Relaxed structures: Fm-3m LiCl(100) on F-43m ZnS(100)

9 cells of LiCl(100) on 8 of ZnS(100), with [01-1] along [001]; the film is strained by −0.4% and −0.4% in the plane and +0.5% along its normal. The learned potential PET-MAD placed the film on the substrate, for up to three pairs of terminations. DFT then relaxed up to 6 Å on each side of the interface, with the rest of the substrate held and the rest of the film rigid, and the same atoms of each slab alone.

The interface (72 Cl, 72 Li, 56 S and 56 Zn atoms), relaxed in r2SCAN+rVV10:
256
Lattice="7.595 7.595 0 -7.595 7.595 0 0 0 51.2" pbc="T T F"
Zn 1.893 1.901 6.857
Zn -1.904 5.698 6.857
Zn 5.691 5.698 6.857
Zn 1.893 9.496 6.857
S -0.214 1.901 7.057
S -4.012 5.699 7.057
S 0.205 5.699 7.053
S 3.583 5.699 7.057
S -3.593 9.496 7.053
S -0.214 9.496 7.057
S 4.002 9.496 7.053
S 0.205 13.294 7.053
Zn -0.002 0.001 8.444
Zn -3.799 3.799 8.444
Zn -0.002 3.801 8.444
Zn 3.796 3.799 8.444
Zn -3.8 7.598 8.444
Zn -0.002 7.596 8.444
Zn 3.795 7.598 8.444
Zn -0.002 11.396 8.444
S -1.901 3.815 9.796
S 1.896 3.783 9.794
S -5.698 7.613 9.796
S -1.901 7.58 9.794
S 1.897 7.613 9.796
S 5.694 7.58 9.794
S -1.901 11.41 9.796
S 1.896 11.378 9.794
Zn -1.898 1.899 11.134
Zn -5.696 5.696 11.134
Zn 1.899 5.696 11.134
Zn -1.898 9.494 11.134
Zn 1.899 1.901 11.155
Zn -1.898 5.698 11.155
Zn 5.697 5.698 11.155
Zn 1.899 9.496 11.155
S 0 1.899 12.477
S -3.797 5.696 12.477
S 0 5.696 12.477
S 3.798 5.696 12.477
S -3.798 9.494 12.477
S 0 9.494 12.477
S 3.798 9.494 12.477
S 0 13.291 12.477
Zn 0 0 13.82
Zn -3.798 3.798 13.82
Zn 0 3.798 13.82
Zn 3.798 3.798 13.82
Zn -3.798 7.595 13.82
Zn 0 7.595 13.82
Zn 3.798 7.595 13.82
Zn 0 11.393 13.82
S -1.899 3.797 15.163
S 1.899 3.797 15.163
S -5.696 7.595 15.163
S -1.899 7.595 15.163
S 1.899 7.595 15.163
S 5.696 7.595 15.163
S -1.899 11.393 15.163
S 1.899 11.393 15.163
Zn -1.899 1.899 16.505
Zn 1.899 1.899 16.505
Zn -5.696 5.696 16.505
Zn -1.899 5.696 16.505
Zn 1.899 5.696 16.505
Zn 5.696 5.696 16.505
Zn -1.899 9.494 16.505
Zn 1.899 9.494 16.505
S 0 1.899 17.848
S -3.797 5.696 17.848
S 0 5.696 17.848
S 3.798 5.696 17.848
S -3.798 9.494 17.848
S 0 9.494 17.848
S 3.798 9.494 17.848
S 0 13.291 17.848
Zn 0 0 19.171
Zn -3.798 3.797 19.197
Zn 0 3.802 19.184
Zn -3.722 7.595 19.186
Zn 0.001 7.595 19.232
Zn 3.722 7.595 19.186
Zn -3.796 11.392 19.197
Zn 0.001 11.387 19.185
S -5.657 7.59 20.444
S 5.657 7.591 20.446
S -1.889 3.837 20.526
S 1.889 3.838 20.526
S -1.888 11.346 20.529
S 1.889 11.345 20.529
S -1.881 7.592 20.617
S 1.883 7.592 20.619
Zn -5.648 5.693 21.774
Zn 5.649 5.694 21.775
Zn -5.645 9.488 21.769
Zn 5.646 9.489 21.772
Zn -1.895 5.68 21.986
Zn 1.897 5.68 21.988
Zn -1.897 9.501 21.989
Zn 1.896 9.502 21.991
S 0.002 1.615 23.057
S 0.001 13.561 23.067
S -3.865 5.499 23.258
S 3.868 5.5 23.263
S -3.87 9.676 23.262
S 3.87 9.678 23.265
S 0 5.751 23.412
S -0.002 9.425 23.414
Zn -0.001 3.629 23.838
Zn -4.109 7.587 23.784
Zn 4.109 7.588 23.789
Zn -0.002 11.546 23.852
Li -0.003 0.004 24.988
Cl -5.196 7.569 26.04
Cl 5.183 7.568 26.044
Cl -0.013 2.775 26.255
Cl -0.014 12.347 26.256
Li -4.996 10.162 26.402
Li 4.969 10.162 26.392
Li -2.625 12.555 26.396
Li 2.595 12.553 26.407
Cl -2.555 5.092 26.495
Cl 2.526 5.095 26.492
Li -0.015 9.925 26.531
Cl -2.551 10.024 26.497
Cl 2.524 10.02 26.494
Li -0.016 5.19 26.555
Cl -0.018 7.558 26.608
Li -2.439 7.557 26.676
Li 2.4 7.557 26.674
Cl -5.106 10.063 28.939
Cl 5.078 10.062 28.938
Cl -2.516 12.648 28.937
Cl 2.487 12.647 28.938
Li -0.015 2.473 28.98
Li -2.545 5.01 28.971
Cl -0.014 5.024 29.046
Li 2.517 5.012 28.97
Cl -2.613 7.556 29.044
Cl 2.583 7.556 29.042
Li -2.542 10.101 28.97
Cl -0.014 10.09 29.044
Li 2.514 10.098 28.97
Li -0.015 12.639 28.985
Cl -0.013 15.152 28.961
Li -5.162 7.559 29.074
Li -0.016 7.559 29.059
Li 5.134 7.558 29.072
Cl -0.014 2.494 31.545
Cl -2.546 5.025 31.545
Li -0.014 5.025 31.545
Cl 2.518 5.025 31.545
Cl -5.077 7.557 31.545
Li -2.546 7.557 31.545
Cl -0.014 7.557 31.545
Li 2.518 7.557 31.545
Cl 5.049 7.557 31.545
Li -5.078 10.089 31.545
Cl -2.546 10.089 31.545
Li -0.014 10.089 31.545
Cl 2.518 10.089 31.545
Li 5.049 10.089 31.545
Li -2.546 12.62 31.545
Cl -0.014 12.62 31.545
Li 2.517 12.62 31.545
Li -0.014 15.152 31.545
Li -0.014 2.494 34.098
Li -2.546 5.025 34.098
Cl -0.014 5.025 34.098
Li 2.518 5.025 34.098
Li -5.077 7.557 34.098
Cl -2.546 7.557 34.098
Li -0.014 7.557 34.098
Cl 2.518 7.557 34.098
Li 5.049 7.557 34.098
Cl -5.078 10.089 34.098
Li -2.546 10.089 34.098
Cl -0.014 10.089 34.098
Li 2.518 10.089 34.098
Cl 5.049 10.089 34.098
Cl -2.546 12.62 34.098
Li -0.014 12.62 34.098
Cl 2.517 12.62 34.098
Cl -0.014 15.152 34.098
Cl -0.014 2.494 36.651
Cl -2.546 5.025 36.651
Li -0.014 5.025 36.651
Cl 2.518 5.025 36.651
Cl -5.077 7.557 36.651
Li -2.546 7.557 36.651
Cl -0.014 7.557 36.651
Li 2.518 7.557 36.651
Cl 5.049 7.557 36.651
Li -5.078 10.089 36.651
Cl -2.546 10.089 36.651
Li -0.014 10.089 36.651
Cl 2.518 10.089 36.651
Li 5.049 10.089 36.651
Li -2.546 12.62 36.651
Cl -0.014 12.62 36.651
Li 2.517 12.62 36.651
Li -0.014 15.152 36.651
Li -0.014 2.494 39.205
Li -2.546 5.025 39.205
Cl -0.014 5.025 39.205
Li 2.518 5.025 39.205
Li -5.077 7.557 39.205
Cl -2.546 7.557 39.205
Li -0.014 7.557 39.205
Cl 2.518 7.557 39.205
Li 5.049 7.557 39.205
Cl -5.078 10.089 39.205
Li -2.546 10.089 39.205
Cl -0.014 10.089 39.205
Li 2.518 10.089 39.205
Cl 5.049 10.089 39.205
Cl -2.546 12.62 39.205
Li -0.014 12.62 39.205
Cl 2.517 12.62 39.205
Cl -0.014 15.152 39.205
Cl -0.014 2.492 41.73
Cl -2.546 5.024 41.73
Cl 2.517 5.024 41.73
Cl -5.078 7.555 41.73
Cl -0.014 7.555 41.73
Cl 5.049 7.555 41.73
Cl -2.546 10.087 41.73
Cl 2.517 10.087 41.73
Cl -0.014 12.619 41.73
Li -0.005 5.031 41.796
Li -2.537 7.563 41.796
Li 2.527 7.563 41.796
Li -5.069 10.094 41.796
Li -0.005 10.094 41.796
Li 5.058 10.094 41.796
Li -2.537 12.626 41.796
Li 2.526 12.626 41.796
Li -0.005 15.158 41.796
Li -0.011 2.497 44.165
Li -2.543 5.029 44.165
Li 2.52 5.029 44.165
Li -5.075 7.561 44.165
Li -0.011 7.561 44.165
Li 5.052 7.561 44.165
Li -2.543 10.092 44.165
Li 2.52 10.092 44.165
Li -0.011 12.624 44.165
Cl -0.011 5.025 44.341
Cl -2.543 7.556 44.341
Cl 2.52 7.556 44.341
Cl -5.075 10.088 44.341
Cl -0.011 10.088 44.341
Cl 5.052 10.088 44.341
Cl -2.543 12.62 44.341
Cl 2.52 12.62 44.341
Cl -0.011 15.151 44.341

The strained slab of Fm-3m LiCl(100) alone (72 Cl and 72 Li atoms), relaxed in r2SCAN+rVV10:
144
Lattice="7.595 7.595 0 -7.595 7.595 0 0 0 32" pbc="T T F"
Cl -0.016 2.479 7.035
Cl -2.548 5.012 7.034
Cl 2.515 5.011 7.034
Cl -5.073 7.547 7.035
Cl -0.015 7.544 7.032
Cl 5.043 7.546 7.035
Cl -2.545 10.08 7.034
Cl 2.515 10.079 7.034
Cl -0.015 12.614 7.034
Li -0.015 5.011 7.218
Li -2.542 7.548 7.219
Li 2.508 7.548 7.219
Li -5.073 10.08 7.218
Li -0.018 10.078 7.218
Li 5.037 10.078 7.218
Li -2.55 12.616 7.218
Li 2.52 12.616 7.218
Li -0.016 15.148 7.217
Li -0.017 2.483 9.564
Li -2.547 5.016 9.567
Cl -0.016 5.013 9.644
Li 2.515 5.016 9.569
Li -5.081 7.549 9.566
Cl -2.546 7.547 9.644
Li -0.016 7.548 9.576
Cl 2.515 7.546 9.645
Li 5.047 7.549 9.567
Cl -5.078 10.078 9.644
Li -2.547 10.081 9.57
Cl -0.015 10.079 9.644
Li 2.514 10.082 9.57
Cl 5.047 10.077 9.644
Cl -2.547 12.611 9.644
Li -0.016 12.614 9.562
Cl 2.517 12.611 9.644
Cl -0.015 15.142 9.645
Cl -0.016 2.484 12.172
Cl -2.548 5.016 12.172
Li -0.016 5.016 12.172
Cl 2.516 5.016 12.172
Cl -5.079 7.547 12.172
Li -2.548 7.547 12.172
Cl -0.016 7.547 12.172
Li 2.516 7.547 12.172
Cl 5.047 7.547 12.172
Li -5.079 10.079 12.172
Cl -2.548 10.079 12.172
Li -0.016 10.079 12.172
Cl 2.516 10.079 12.172
Li 5.047 10.079 12.172
Li -2.548 12.611 12.172
Cl -0.016 12.611 12.172
Li 2.516 12.611 12.172
Li -0.016 15.142 12.172
Li -0.016 2.484 14.726
Li -2.548 5.016 14.726
Cl -0.016 5.016 14.726
Li 2.516 5.016 14.726
Li -5.079 7.547 14.726
Cl -2.548 7.547 14.726
Li -0.016 7.547 14.726
Cl 2.516 7.547 14.726
Li 5.047 7.547 14.726
Cl -5.079 10.079 14.726
Li -2.548 10.079 14.726
Cl -0.016 10.079 14.726
Li 2.516 10.079 14.726
Cl 5.047 10.079 14.726
Cl -2.548 12.611 14.726
Li -0.016 12.611 14.726
Cl 2.516 12.611 14.726
Cl -0.016 15.142 14.726
Cl -0.016 2.484 17.279
Cl -2.548 5.016 17.279
Li -0.016 5.016 17.279
Cl 2.516 5.016 17.279
Cl -5.079 7.547 17.279
Li -2.548 7.547 17.279
Cl -0.016 7.547 17.279
Li 2.516 7.547 17.279
Cl 5.047 7.547 17.279
Li -5.079 10.079 17.279
Cl -2.548 10.079 17.279
Li -0.016 10.079 17.279
Cl 2.516 10.079 17.279
Li 5.047 10.079 17.279
Li -2.548 12.611 17.279
Cl -0.016 12.611 17.279
Li 2.516 12.611 17.279
Li -0.016 15.142 17.279
Li -0.016 2.484 19.832
Li -2.548 5.016 19.832
Cl -0.016 5.016 19.832
Li 2.516 5.016 19.832
Li -5.079 7.547 19.832
Cl -2.548 7.547 19.832
Li -0.016 7.547 19.832
Cl 2.516 7.547 19.832
Li 5.047 7.547 19.832
Cl -5.079 10.079 19.832
Li -2.548 10.079 19.832
Cl -0.016 10.079 19.832
Li 2.516 10.079 19.832
Cl 5.047 10.079 19.832
Cl -2.548 12.611 19.832
Li -0.016 12.611 19.832
Cl 2.516 12.611 19.832
Cl -0.016 15.142 19.832
Cl -0.016 2.482 22.357
Cl -2.548 5.014 22.357
Li -0.007 5.021 22.423
Cl 2.515 5.014 22.357
Cl -5.08 7.546 22.357
Cl -0.016 7.546 22.357
Cl 5.047 7.546 22.357
Li -2.539 7.553 22.423
Li 2.525 7.553 22.423
Li -5.07 10.085 22.423
Cl -2.548 10.078 22.357
Li -0.007 10.085 22.423
Cl 2.515 10.078 22.357
Li 5.056 10.085 22.423
Li -2.539 12.616 22.423
Cl -0.016 12.609 22.357
Li 2.525 12.616 22.423
Li -0.007 15.148 22.423
Li -0.013 2.488 24.792
Li -2.545 5.019 24.792
Li 2.518 5.019 24.792
Li -5.077 7.551 24.792
Li -0.013 7.551 24.792
Li 5.05 7.551 24.792
Li -2.545 10.083 24.792
Li 2.518 10.083 24.792
Li -0.013 12.614 24.792
Cl -0.013 5.015 24.968
Cl -2.545 7.547 24.968
Cl 2.518 7.547 24.968
Cl -5.077 10.078 24.968
Cl -0.013 10.078 24.968
Cl 5.05 10.078 24.968
Cl -2.545 12.61 24.968
Cl 2.518 12.61 24.968
Cl -0.013 15.142 24.968

The interface (72 Cl, 72 Li, 56 S and 56 Zn atoms), relaxed in r2SCAN+rVV10:
256
Lattice="7.595 7.595 0 -7.595 7.595 0 0 0 53.76" pbc="T T F"
S -0.005 1.899 6.812
S -3.802 5.696 6.812
S 3.793 5.696 6.812
S -0.005 9.494 6.812
Zn -0.004 0.452 8.421
Zn -0.002 3.349 8.42
Zn -3.801 4.25 8.421
Zn 3.794 4.25 8.421
Zn -3.8 7.146 8.42
Zn 3.795 7.146 8.42
Zn -0.004 8.047 8.421
Zn -0.002 10.944 8.42
S -1.901 3.8 9.683
S 1.893 3.801 9.685
S -5.699 7.598 9.683
S -1.905 7.598 9.685
S 1.896 7.598 9.683
S 5.69 7.598 9.685
S -1.902 11.396 9.683
S 1.893 11.396 9.685
Zn -1.876 5.699 11.037
Zn 1.87 5.699 11.039
Zn -5.673 9.497 11.037
Zn -1.927 9.497 11.039
Zn 1.922 9.497 11.037
Zn 5.668 9.497 11.039
Zn -1.876 13.294 11.037
Zn 1.87 13.294 11.039
S -0.003 1.899 12.365
S -3.8 5.696 12.365
S -0.003 5.697 12.394
S 3.795 5.696 12.365
S -3.8 9.494 12.394
S -0.003 9.494 12.365
S 3.795 9.494 12.394
S -0.003 13.292 12.394
Zn 0 0 13.72
Zn -3.798 3.798 13.72
Zn 0 3.798 13.72
Zn 3.798 3.798 13.72
Zn -3.798 7.595 13.72
Zn 0 7.595 13.72
Zn 3.798 7.595 13.72
Zn 0 11.393 13.72
S -1.899 3.797 15.063
S 1.899 3.797 15.063
S -5.696 7.595 15.063
S -1.899 7.595 15.063
S 1.899 7.595 15.063
S 5.696 7.595 15.063
S -1.899 11.393 15.063
S 1.899 11.393 15.063
Zn -1.899 1.899 16.405
Zn 1.899 1.899 16.405
Zn -5.696 5.696 16.405
Zn -1.899 5.696 16.405
Zn 1.899 5.696 16.405
Zn 5.696 5.696 16.405
Zn -1.899 9.494 16.405
Zn 1.899 9.494 16.405
S 0 1.899 17.748
S -3.797 5.696 17.748
S 0 5.696 17.748
S 3.798 5.696 17.748
S -3.798 9.494 17.748
S 0 9.494 17.748
S 3.798 9.494 17.748
S 0 13.291 17.748
Zn 0 0 19.091
Zn -3.798 3.798 19.091
Zn 0 3.798 19.091
Zn 3.798 3.798 19.091
Zn -3.798 7.595 19.091
Zn 0 7.595 19.091
Zn 3.798 7.595 19.091
Zn 0 11.393 19.091
S -1.898 3.795 20.442
S 1.899 3.807 20.421
S -5.697 7.598 20.438
S -1.896 7.595 20.419
S 1.899 7.593 20.445
S 5.694 7.594 20.421
S -1.9 11.395 20.442
S 1.899 11.382 20.419
Zn 1.896 1.93 21.761
Zn -1.885 5.72 21.767
Zn 1.9 5.677 21.784
Zn 5.682 5.722 21.773
Zn -1.889 9.471 21.766
Zn 1.899 9.511 21.779
Zn 5.686 9.468 21.771
Zn 1.895 13.262 21.754
S -0.004 1.903 23.116
S -3.797 5.69 23.099
S 0.001 5.7 23.141
S 3.794 5.699 23.148
S -3.796 9.499 23.108
S 0 9.488 23.134
S 3.795 9.488 23.14
S -0.002 13.285 23.109
Zn -4.255 7.589 24.345
Zn -3.35 3.81 24.385
Zn -0.465 3.786 24.393
Zn -7.127 7.59 24.355
Zn 0.435 7.595 24.425
Zn 3.349 7.596 24.43
Zn -3.338 11.376 24.394
Zn -0.452 11.399 24.387
S -1.912 3.816 26.008
S -5.686 7.59 25.972
S 1.889 7.615 26.034
S -1.892 11.395 26.009
Cl -0.761 7.721 28.937
Cl -3.292 5.208 29.045
Cl 1.793 5.158 28.985
Li 1.796 7.722 29.024
Cl 4.351 7.722 28.956
Cl 1.793 10.282 28.961
Cl -0.713 2.639 29.082
Cl -3.297 10.238 29.06
Li -0.751 10.259 29.141
Cl -0.718 12.807 29.063
Li -0.749 5.186 29.155
Li 4.333 5.187 29.166
Cl -5.809 7.726 29.223
Li -3.281 7.723 29.237
Li 4.335 10.258 29.156
Li 1.792 12.8 29.228
Li 1.792 2.647 29.25
Li 6.864 7.723 29.254
Li 1.791 10.244 31.544
Li -0.738 2.662 31.592
Li -3.272 5.189 31.58
Cl -0.737 5.201 31.614
Li 1.791 5.201 31.55
Cl 4.321 5.198 31.618
Li -0.726 7.723 31.551
Cl 1.792 7.724 31.567
Li 4.311 7.723 31.558
Cl -0.735 10.245 31.608
Cl 4.318 10.248 31.614
Li -3.271 10.255 31.586
Li -0.737 12.782 31.585
Cl 1.795 2.678 31.674
Li -5.803 7.721 31.651
Cl -3.247 7.721 31.66
Cl 6.833 7.721 31.671
Cl 1.794 12.765 31.662
Cl -0.739 2.659 34.172
Li 1.792 2.659 34.172
Cl -3.271 5.19 34.172
Li -0.739 5.19 34.172
Cl 1.792 5.19 34.172
Li 4.324 5.19 34.172
Cl -5.803 7.722 34.172
Li -3.271 7.722 34.172
Cl -0.739 7.722 34.172
Li 1.792 7.722 34.172
Cl 4.324 7.722 34.172
Li 6.856 7.722 34.172
Cl -3.271 10.254 34.172
Li -0.739 10.254 34.172
Cl 1.792 10.254 34.172
Li 4.324 10.254 34.172
Cl -0.739 12.785 34.172
Li 1.792 12.785 34.172
Li -0.739 2.659 36.725
Cl 1.792 2.659 36.725
Li -3.271 5.19 36.725
Cl -0.739 5.19 36.725
Li 1.792 5.19 36.725
Cl 4.324 5.19 36.725
Li -5.803 7.722 36.725
Cl -3.271 7.722 36.725
Li -0.739 7.722 36.725
Cl 1.792 7.722 36.725
Li 4.324 7.722 36.725
Cl 6.856 7.722 36.725
Li -3.271 10.254 36.725
Cl -0.739 10.254 36.725
Li 1.792 10.254 36.725
Cl 4.324 10.254 36.725
Li -0.739 12.785 36.725
Cl 1.792 12.785 36.725
Cl -0.739 2.659 39.278
Li 1.792 2.659 39.278
Cl -3.271 5.19 39.278
Li -0.739 5.19 39.278
Cl 1.792 5.19 39.278
Li 4.324 5.19 39.278
Cl -5.803 7.722 39.278
Li -3.271 7.722 39.278
Cl -0.739 7.722 39.278
Li 1.792 7.722 39.278
Cl 4.324 7.722 39.278
Li 6.856 7.722 39.278
Cl -3.271 10.254 39.278
Li -0.739 10.254 39.278
Cl 1.792 10.254 39.278
Li 4.324 10.254 39.278
Cl -0.739 12.785 39.278
Li 1.792 12.785 39.278
Li -0.739 2.659 41.831
Cl 1.792 2.659 41.831
Li -3.271 5.19 41.831
Cl -0.739 5.19 41.831
Li 1.792 5.19 41.831
Cl 4.324 5.19 41.831
Li -5.803 7.722 41.831
Cl -3.271 7.722 41.831
Li -0.739 7.722 41.831
Cl 1.792 7.722 41.831
Li 4.324 7.722 41.831
Cl 6.856 7.722 41.831
Li -3.271 10.254 41.831
Cl -0.739 10.254 41.831
Li 1.792 10.254 41.831
Cl 4.324 10.254 41.831
Li -0.739 12.785 41.831
Cl 1.792 12.785 41.831
Cl -0.74 2.657 44.357
Li 1.801 2.664 44.423
Cl -3.271 5.189 44.357
Li -0.73 5.196 44.423
Cl 1.792 5.189 44.357
Li 4.333 5.196 44.423
Cl -5.803 7.72 44.357
Li -3.262 7.728 44.423
Cl -0.74 7.72 44.357
Li 1.801 7.728 44.423
Cl 4.324 7.72 44.357
Li 6.865 7.728 44.423
Cl -3.271 10.252 44.357
Li -0.73 10.259 44.423
Cl 1.792 10.252 44.357
Li 4.333 10.259 44.423
Cl -0.74 12.784 44.357
Li 1.801 12.791 44.423
Li -0.737 2.662 46.791
Li -3.268 5.194 46.791
Li 1.795 5.194 46.791
Li -5.8 7.726 46.791
Li -0.737 7.726 46.791
Li 4.327 7.726 46.791
Li -3.268 10.257 46.791
Li 1.795 10.257 46.791
Li -0.737 12.789 46.791
Cl 1.795 2.658 46.968
Cl -0.737 5.19 46.968
Cl 4.327 5.19 46.968
Cl -3.268 7.721 46.968
Cl 1.795 7.721 46.968
Cl 6.858 7.721 46.968
Cl -0.737 10.253 46.968
Cl 4.327 10.253 46.968
Cl 1.795 12.785 46.968
